Relaxed structures: F-43m ZnTe(100) on I-4 ZnGa2Te4(100)

4 cells of ZnTe(100) on 1 of ZnGa2Te4(100), with [010] along [010]; the film is strained by −1.8% and −2.9% in the plane and +2.7% along its normal. The learned potential PET-MAD placed the film on the substrate, for up to three pairs of terminations. DFT then relaxed up to 6 Å on each side of the interface, with the rest of the substrate held and the rest of the film rigid, and the same atoms of each slab alone.

The interface (16 Ga, 56 Te and 32 Zn atoms), relaxed in r2SCAN+rVV10:
104
Lattice="5.9775 0 0 0 11.8225 0 0 0 56" pbc="T T F"
Te 4.536 7.309 6.589
Te 1.435 10.416 6.676
Ga 5.94 8.798 8.095
Zn 3.367 6.391 8.611
Ga 2.614 11.374 8.678
Te 1.415 1.615 9.681
Te 4.578 4.334 9.702
Te 1.5 7.566 9.943
Te 4.485 10.184 9.939
Zn 0.006 0.038 11.325
Ga 3.004 2.971 11.321
Ga 0.007 5.898 11.313
Te 4.397 7.489 12.712
Te 1.596 10.245 12.728
Te 4.569 1.577 12.916
Te 1.393 4.334 12.9
Ga 2.989 0 14.308
Zn 2.989 5.911 14.308
Ga 0 8.867 14.308
Te 1.409 1.577 15.701
Te 4.585 4.334 15.717
Te 1.58 7.489 15.904
Te 4.381 10.245 15.889
Zn 0 0 17.297
Ga 2.989 2.956 17.297
Ga 0 5.911 17.297
Te 4.397 7.489 18.69
Te 1.596 10.245 18.706
Te 4.569 1.577 18.893
Te 1.393 4.334 18.877
Ga 2.989 0 20.286
Zn 2.989 5.911 20.286
Ga 0 8.867 20.286
Te 1.409 1.577 21.679
Te 4.585 4.334 21.694
Te 1.58 7.489 21.882
Te 4.381 10.245 21.866
Zn 0 0 23.275
Ga 2.989 2.956 23.275
Ga 0 5.911 23.275
Te 4.397 7.489 24.667
Te 1.596 10.245 24.683
Te 4.569 1.577 24.871
Te 1.393 4.334 24.855
Zn 2.955 5.971 26.259
Ga 5.973 8.868 26.266
Ga 2.996 11.797 26.267
Te 1.513 1.657 27.618
Te 4.455 4.289 27.632
Te 1.55 7.515 27.933
Te 4.399 10.234 27.881
Zn 5.679 0.447 28.947
Ga 0.31 5.455 28.954
Ga 3.02 2.91 29.451
Te 4.353 1.29 30.928
Te 1.646 4.576 30.94
Zn 5.9 2.914 32.521
Te 1.558 1.31 33.615
Te 4.298 4.577 33.588
Te 1.685 7.18 33.611
Zn 5.916 8.87 33.603
Te 4.16 10.548 33.617
Zn 5.867 0.061 35.2
Zn 2.919 2.951 35.151
Zn 5.949 5.861 35.192
Zn 2.923 8.868 35.27
Te 4.394 1.507 36.788
Te 1.44 4.404 36.779
Te 4.451 7.371 36.774
Te 1.386 10.357 36.775
Zn 5.907 2.954 38.333
Zn 2.918 5.909 38.333
Zn 5.907 8.865 38.333
Zn 2.918 11.82 38.333
Te 1.424 1.476 39.895
Te 4.413 4.431 39.895
Te 1.424 7.387 39.895
Te 4.413 10.342 39.895
Zn 2.918 2.954 41.457
Zn 5.907 5.909 41.457
Zn 2.918 8.865 41.457
Zn 5.907 11.82 41.457
Te 4.413 1.476 43.019
Te 1.424 4.431 43.019
Te 4.413 7.387 43.019
Te 1.424 10.342 43.019
Zn 5.907 2.954 44.581
Zn 2.918 5.909 44.581
Zn 5.907 8.865 44.581
Zn 2.918 11.82 44.581
Te 1.435 1.464 46.143
Te 4.403 4.444 46.143
Te 1.435 7.375 46.143
Te 4.403 10.355 46.143
Zn 5.907 -0.001 47.723
Zn 2.92 2.953 47.72
Zn 5.907 5.91 47.723
Zn 2.92 8.865 47.72
Te 4.634 1.7 49.35
Te 1.198 4.2 49.344
Te 4.634 7.611 49.35
Te 1.198 10.111 49.344
Zn 2.913 5.908 49.392
Zn 2.913 11.82 49.392

The strained slab of F-43m ZnTe(100) alone (24 Te and 24 Zn atoms), relaxed in r2SCAN+rVV10:
48
Lattice="5.9775 0 0 0 11.8225 0 0 0 30.24" pbc="T T F"
Te 1.654 1.252 7.231
Zn 5.913 2.956 7.187
Te 4.197 4.662 7.238
Te 1.654 7.162 7.231
Zn 5.913 8.868 7.187
Te 4.196 10.573 7.237
Zn 2.928 2.952 8.855
Zn 5.919 5.909 8.859
Zn 2.927 8.863 8.855
Zn 5.919 11.82 8.859
Te 4.434 1.487 10.438
Te 1.424 4.418 10.438
Te 4.434 7.399 10.438
Te 1.424 10.33 10.438
Zn 5.917 2.953 11.995
Zn 2.928 5.908 11.995
Zn 5.917 8.864 11.995
Zn 2.928 11.82 11.995
Te 1.434 1.475 13.556
Te 4.423 4.431 13.556
Te 1.434 7.386 13.556
Te 4.423 10.342 13.556
Zn 2.928 2.953 15.118
Zn 5.917 5.908 15.118
Zn 2.928 8.864 15.118
Zn 5.917 11.82 15.118
Te 4.423 1.475 16.68
Te 1.434 4.431 16.68
Te 4.423 7.386 16.68
Te 1.434 10.342 16.68
Zn 5.917 2.953 18.242
Zn 2.928 5.908 18.242
Zn 5.917 8.864 18.242
Zn 2.928 11.82 18.242
Te 1.445 1.463 19.804
Te 4.412 4.444 19.805
Te 1.445 7.374 19.804
Te 4.412 10.355 19.805
Zn 2.93 2.953 21.381
Zn 5.917 5.91 21.385
Zn 2.93 8.864 21.381
Zn 5.917 11.821 21.385
Te 4.644 1.699 23.011
Te 1.208 4.199 23.005
Te 4.644 7.611 23.011
Te 1.208 10.111 23.005
Zn 2.923 5.908 23.053
Zn 2.923 11.819 23.053

The interface (16 Ga, 56 Te and 32 Zn atoms), relaxed in r2SCAN+rVV10:
104
Lattice="5.9775 0 0 0 11.8225 0 0 0 57.6" pbc="T T F"
Te 4.536 7.309 6.858
Te 1.435 10.416 6.946
Ga 5.94 8.798 8.365
Zn 3.367 6.391 8.881
Ga 2.614 11.374 8.948
Te 1.415 1.615 9.951
Te 4.578 4.334 9.972
Te 1.5 7.566 10.212
Te 4.485 10.184 10.209
Zn 0.006 0.038 11.595
Ga 3.004 2.971 11.591
Ga 0.007 5.898 11.583
Te 4.397 7.489 12.982
Te 1.596 10.245 12.998
Te 4.569 1.577 13.185
Te 1.393 4.334 13.169
Ga 2.989 0 14.578
Zn 2.989 5.911 14.578
Ga 0 8.867 14.578
Te 1.409 1.577 15.971
Te 4.585 4.334 15.987
Te 1.58 7.489 16.174
Te 4.381 10.245 16.158
Zn 0 0 17.567
Ga 2.989 2.956 17.567
Ga 0 5.911 17.567
Te 4.397 7.489 18.959
Te 1.596 10.245 18.975
Te 1.393 4.334 19.147
Te 4.569 1.577 19.163
Ga 2.989 0 20.556
Zn 2.989 5.911 20.556
Ga 0 8.867 20.556
Te 1.409 1.577 21.948
Te 4.585 4.334 21.964
Te 4.381 10.245 22.136
Te 1.58 7.489 22.152
Zn 0 0 23.544
Ga 2.989 2.956 23.544
Ga 0 5.911 23.544
Te 4.397 7.489 24.937
Te 1.596 10.245 24.953
Te 4.569 1.577 25.14
Te 1.393 4.334 25.125
Zn 2.89 5.989 26.5
Ga 0.053 8.814 26.544
Ga 3.089 11.726 26.528
Te 1.392 1.467 27.796
Te 4.411 4.515 28.013
Te 1.515 7.453 28.153
Te 4.467 10.176 28.224
Ga 2.826 2.994 29.327
Zn 0.239 11.702 29.503
Ga 5.207 6.604 29.842
Te 4.685 1.713 30.839
Te 0.689 3.853 30.912
Te 2.064 10.847 31.367
Te 2.247 6.452 31.66
Zn 3.358 0.794 32.937
Zn 1.348 4.562 33.315
Zn 0.962 10.18 33.509
Zn 3.622 6.76 33.686
Te 2.356 2.573 34.71
Te 5.148 11.543 34.748
Te 5.414 5.471 34.912
Te 2.316 8.569 35.027
Zn 0.788 1.164 36.342
Zn 3.787 4.018 36.404
Zn 0.789 7.045 36.477
Zn 3.866 10.066 36.471
Te 5.296 2.615 37.985
Te 2.308 5.571 37.985
Te 5.296 8.527 37.985
Te 2.308 11.482 37.985
Zn 3.802 1.138 39.547
Zn 0.813 4.093 39.547
Zn 3.802 7.049 39.547
Zn 0.813 10.005 39.547
Te 2.308 2.615 41.109
Te 5.296 5.571 41.109
Te 2.308 8.527 41.109
Te 5.296 11.482 41.109
Zn 0.813 1.138 42.671
Zn 3.802 4.093 42.671
Zn 0.813 7.049 42.671
Zn 3.802 10.005 42.671
Te 5.296 2.615 44.233
Te 2.308 5.571 44.233
Te 5.296 8.527 44.233
Te 2.308 11.482 44.233
Zn 3.785 1.126 45.788
Zn 0.829 4.107 45.789
Zn 3.785 7.037 45.788
Zn 0.829 10.018 45.789
Te 2.305 2.614 47.369
Te 5.294 5.57 47.357
Te 2.305 8.525 47.369
Te 5.294 11.481 47.357
Zn 0.418 1.526 48.813
Zn 4.191 3.702 48.811
Zn 0.418 7.437 48.813
Zn 4.191 9.614 48.811
Te 5.29 2.612 50.757
Te 5.29 8.523 50.757

The strained slab of F-43m ZnTe(100) alone (24 Te and 24 Zn atoms), relaxed in r2SCAN+rVV10:
48
Lattice="5.9775 0 0 0 11.8225 0 0 0 33.6" pbc="T T F"
Te 2.301 5.573 7.136
Te 2.297 11.491 7.136
Zn 3.396 0.748 9.083
Zn 1.203 4.491 9.083
Zn 3.396 6.657 9.082
Zn 1.204 10.405 9.082
Te 5.289 5.575 10.54
Te 5.288 11.486 10.54
Te 2.3 2.619 10.555
Te 2.3 8.531 10.552
Zn 0.79 1.152 12.12
Zn 3.813 4.084 12.12
Zn 0.79 7.064 12.12
Zn 3.812 9.994 12.12
Te 5.291 2.619 13.675
Te 2.302 5.574 13.675
Te 5.291 8.53 13.675
Te 2.302 11.485 13.675
Zn 3.796 1.141 15.237
Zn 0.808 4.096 15.237
Zn 3.796 7.052 15.237
Zn 0.808 10.008 15.237
Te 2.302 2.619 16.799
Te 5.291 5.574 16.799
Te 2.302 8.53 16.799
Te 5.291 11.485 16.799
Zn 0.808 1.141 18.361
Zn 3.796 4.096 18.361
Zn 0.808 7.052 18.361
Zn 3.796 10.008 18.361
Te 5.291 2.619 19.923
Te 2.302 5.574 19.923
Te 5.291 8.53 19.923
Te 2.302 11.485 19.923
Zn 3.779 1.129 21.478
Zn 0.824 4.11 21.479
Zn 3.779 7.04 21.478
Zn 0.824 10.021 21.479
Te 5.288 5.573 23.047
Te 5.288 11.484 23.047
Te 2.3 2.617 23.059
Te 2.3 8.529 23.059
Zn 0.412 1.529 24.503
Zn 4.186 3.705 24.502
Zn 0.412 7.441 24.503
Zn 4.186 9.617 24.502
Te 5.285 2.615 26.447
Te 5.285 8.526 26.447
